Relaxed structures: F-43m GaAs(110) on I4/mmm Ba3In2O6(001)

3 cells of GaAs(110) on 4 of Ba3In2O6(001), with [001] along [1-10]; the film is strained by +5.0% and −1.1% in the plane and −1.3% along its normal. The learned potential PET-MAD placed the film on the substrate, for up to three pairs of terminations. DFT then relaxed up to 6 Å on each side of the interface, with the rest of the substrate held and the rest of the film rigid, and the same atoms of each slab alone.

The interface (36 As, 36 Ba, 36 Ga, 24 In and 72 O atoms), relaxed in r2SCAN+rVV10:
204
Lattice="4.1927 4.1927 0 -8.3855 8.3855 0 0 0 69.12" pbc="T T F"
O -2.101 2.101 7.285
O 2.092 2.101 7.285
O -6.293 6.294 7.285
O -2.101 6.294 7.285
Ba 0.002 4.19 7.606
Ba -4.191 8.383 7.606
Ba 0.002 8.383 7.606
Ba -4.191 12.575 7.606
In -2.096 2.098 9.344
In 2.096 2.098 9.344
In -6.289 6.29 9.344
In -2.096 6.29 9.344
O -0.001 2.096 9.742
O -2.097 4.193 9.745
O 2.096 4.193 9.745
O -4.194 6.288 9.742
O -0.001 6.288 9.742
O -6.29 8.386 9.745
O -2.097 8.386 9.745
O -4.194 10.481 9.742
Ba -0.001 4.191 11.553
Ba 4.192 4.192 11.553
Ba -4.194 8.384 11.553
Ba -0.001 8.384 11.553
O 0 2.096 13.367
O -2.096 4.193 13.367
O 2.096 4.193 13.367
O -4.193 6.289 13.367
O 0 6.289 13.367
O -6.289 8.386 13.367
O -2.096 8.386 13.367
O -4.193 10.482 13.367
In -2.096 2.096 13.761
In 2.096 2.096 13.761
In -6.289 6.289 13.761
In -2.096 6.289 13.761
Ba 0 0 15.505
Ba -4.193 4.193 15.505
Ba 0 4.193 15.505
Ba -4.193 8.386 15.505
O -2.096 2.096 15.843
O 2.096 2.096 15.843
O -6.289 6.289 15.843
O -2.096 6.289 15.843
O 0 0 18.051
O -4.193 4.193 18.051
O 0 4.193 18.051
O -4.193 8.386 18.051
Ba -2.096 2.096 18.389
Ba 2.096 2.096 18.389
Ba -6.289 6.289 18.389
Ba -2.096 6.289 18.389
In 0 0 20.133
In -4.193 4.193 20.133
In 0 4.193 20.133
In -4.193 8.385 20.133
O 0 2.096 20.527
O -2.096 4.193 20.527
O 2.096 4.193 20.527
O -4.193 6.289 20.527
O 0 6.289 20.527
O -6.289 8.386 20.527
O -2.096 8.386 20.527
O -4.193 10.482 20.527
Ba -2.096 2.096 22.333
Ba 2.096 2.096 22.333
Ba -6.289 6.289 22.333
Ba -2.096 6.289 22.333
O 0 2.096 24.139
O -2.096 4.193 24.139
O 2.096 4.193 24.139
O -4.193 6.289 24.139
O 0 6.289 24.139
O -6.289 8.386 24.139
O -2.096 8.386 24.139
O -4.193 10.482 24.139
In 0 0 24.533
In -4.193 4.193 24.533
In 0 4.193 24.533
In -4.193 8.386 24.533
Ba -2.096 2.096 26.278
Ba 2.096 2.096 26.278
Ba -6.289 6.289 26.278
Ba -2.096 6.289 26.278
O 0 0 26.615
O -4.193 4.193 26.615
O 0 4.193 26.615
O -4.193 8.385 26.615
O -2.096 2.096 28.823
O 2.096 2.096 28.823
O -6.289 6.289 28.823
O -2.096 6.289 28.823
Ba 0 0 29.161
Ba -4.193 4.193 29.161
Ba 0 4.193 29.161
Ba -4.193 8.386 29.161
In -2.096 2.096 30.906
In 2.096 2.096 30.906
In -6.289 6.289 30.906
In -2.096 6.289 30.906
O 0 2.096 31.3
O -2.096 4.193 31.3
O 2.096 4.193 31.3
O -4.193 6.289 31.3
O 0 6.289 31.3
O -6.289 8.386 31.3
O -2.096 8.386 31.3
O -4.193 10.482 31.3
Ba -0.008 4.21 33.067
Ba -0.022 8.397 33.111
Ba -4.167 12.549 33.071
Ba -4.169 8.372 33.166
O 0.017 2.065 34.7
O -2.123 4.188 34.696
O 2.117 4.18 34.837
O -0.032 6.314 34.904
O -6.238 8.349 34.902
O -4.207 6.276 34.972
In -2.085 2.105 35.118
O -4.139 10.488 35.131
In 2.081 2.097 35.229
In -2.114 6.249 35.417
O -2.129 8.408 35.36
In -6.235 6.318 35.525
Ba -0.082 0.181 36.949
Ba -3.962 3.994 37.061
Ba -0.001 4.105 37.056
O 1.848 1.93 37.245
O -1.912 2.172 37.164
Ba -4.359 8.624 37.241
O -2.06 5.672 37.365
O -6.179 6.741 37.738
Ga -6.429 6.47 39.622
As -1.795 8.256 39.808
As -4.641 11.158 39.856
As 0.992 5.565 39.952
Ga 3.255 5.014 40.547
Ga 0.433 7.813 40.592
As -5.256 7.669 41.678
Ga -2.823 7.438 41.872
Ga -5.493 10.106 41.882
As 0.445 2.149 41.981
Ga 0.008 4.567 41.963
As -2.412 4.992 42.004
Ga -6.23 6.694 43.795
Ga -0.672 1.038 43.917
Ga -3.506 3.863 43.931
As 1.077 5.616 43.92
As -1.752 8.425 43.877
As -4.498 11.175 43.882
As 0.375 2.12 45.855
Ga 0.026 4.566 45.855
As -2.42 4.915 45.855
Ga -2.77 7.361 45.855
As -5.215 7.71 45.855
Ga -5.565 10.156 45.855
Ga -0.673 1.072 47.826
Ga -3.468 3.867 47.826
As 1.074 5.614 47.826
Ga -6.263 6.662 47.826
As -1.721 8.409 47.826
As -4.516 11.204 47.826
As 0.375 2.12 49.797
Ga 0.026 4.566 49.797
As -2.42 4.915 49.797
Ga -2.77 7.361 49.797
As -5.215 7.71 49.797
Ga -5.565 10.156 49.797
Ga -0.673 1.072 51.768
Ga -3.468 3.867 51.768
As 1.074 5.614 51.768
Ga -6.263 6.662 51.768
As -1.721 8.409 51.768
As -4.516 11.204 51.768
As 0.375 2.12 53.739
Ga 0.026 4.566 53.739
As -2.42 4.915 53.739
Ga -2.77 7.361 53.739
As -5.215 7.71 53.739
Ga -5.565 10.156 53.739
Ga -0.673 1.072 55.709
Ga -3.468 3.867 55.709
As 1.074 5.614 55.709
Ga -6.263 6.662 55.709
As -1.721 8.409 55.709
As -4.516 11.204 55.709
As 0.36 2.102 57.692
Ga 0.018 4.555 57.665
As -2.435 4.897 57.692
Ga -2.777 7.351 57.665
As -5.23 7.692 57.692
Ga -5.572 10.146 57.665
As 1.086 5.621 59.642
As -1.709 8.416 59.642
As -4.505 11.211 59.642
Ga -0.663 1.075 59.727
Ga -3.458 3.87 59.727
Ga -6.253 6.666 59.727
Ga -0.262 4.277 61.152
Ga -3.057 7.072 61.152
Ga -5.853 9.867 61.152
As 0.271 2.014 61.819
As -2.524 4.809 61.819
As -5.319 7.604 61.819

The strained slab of F-43m GaAs(110) alone (36 As and 36 Ga atoms), relaxed in r2SCAN+rVV10:
72
Lattice="4.1927 4.1927 0 -8.3855 8.3855 0 0 0 35.84" pbc="T T F"
As 0.989 5.496 6.883
As -1.806 8.291 6.884
As -4.602 11.087 6.884
Ga 3.25 4.964 7.551
Ga 0.455 7.758 7.551
Ga -2.34 10.553 7.551
Ga 0.054 4.557 8.975
Ga -2.74 7.352 8.976
Ga -5.536 10.147 8.976
As 0.405 2.114 9.061
As -2.389 4.909 9.061
As -5.185 7.704 9.061
Ga -0.663 1.049 11.037
Ga -3.458 3.844 11.037
As 1.077 5.584 11.01
Ga -6.253 6.639 11.037
As -1.718 8.379 11.012
As -4.513 11.174 11.011
As 0.393 2.107 12.993
Ga 0.044 4.553 12.993
As -2.402 4.902 12.993
Ga -2.751 7.348 12.993
As -5.197 7.697 12.993
Ga -5.546 10.143 12.993
Ga -0.655 1.059 14.964
Ga -3.45 3.854 14.964
As 1.092 5.601 14.964
Ga -6.245 6.649 14.964
As -1.703 8.396 14.964
As -4.498 11.191 14.964
As 0.393 2.107 16.935
Ga 0.044 4.553 16.935
As -2.402 4.902 16.935
Ga -2.751 7.348 16.935
As -5.197 7.697 16.935
Ga -5.546 10.143 16.935
Ga -0.655 1.059 18.906
Ga -3.45 3.854 18.906
As 1.092 5.601 18.906
Ga -6.245 6.649 18.906
As -1.703 8.396 18.906
As -4.498 11.191 18.906
As 0.393 2.107 20.877
Ga 0.044 4.553 20.877
As -2.402 4.902 20.877
Ga -2.751 7.348 20.877
As -5.197 7.697 20.877
Ga -5.546 10.143 20.877
Ga -0.655 1.059 22.847
Ga -3.45 3.854 22.847
As 1.092 5.601 22.847
Ga -6.245 6.649 22.847
As -1.703 8.396 22.847
As -4.498 11.191 22.847
As 0.379 2.09 24.83
Ga 0.036 4.543 24.803
As -2.417 4.885 24.83
Ga -2.759 7.338 24.803
As -5.212 7.68 24.83
Ga -5.554 10.133 24.803
As 1.104 5.608 26.78
As -1.691 8.403 26.78
As -4.486 11.198 26.78
Ga -0.645 1.063 26.865
Ga -3.44 3.858 26.865
Ga -6.235 6.653 26.865
Ga -0.244 4.264 28.29
Ga -3.039 7.059 28.29
Ga -5.834 9.854 28.29
As 0.289 2.001 28.957
As -2.506 4.797 28.957
As -5.301 7.592 28.957
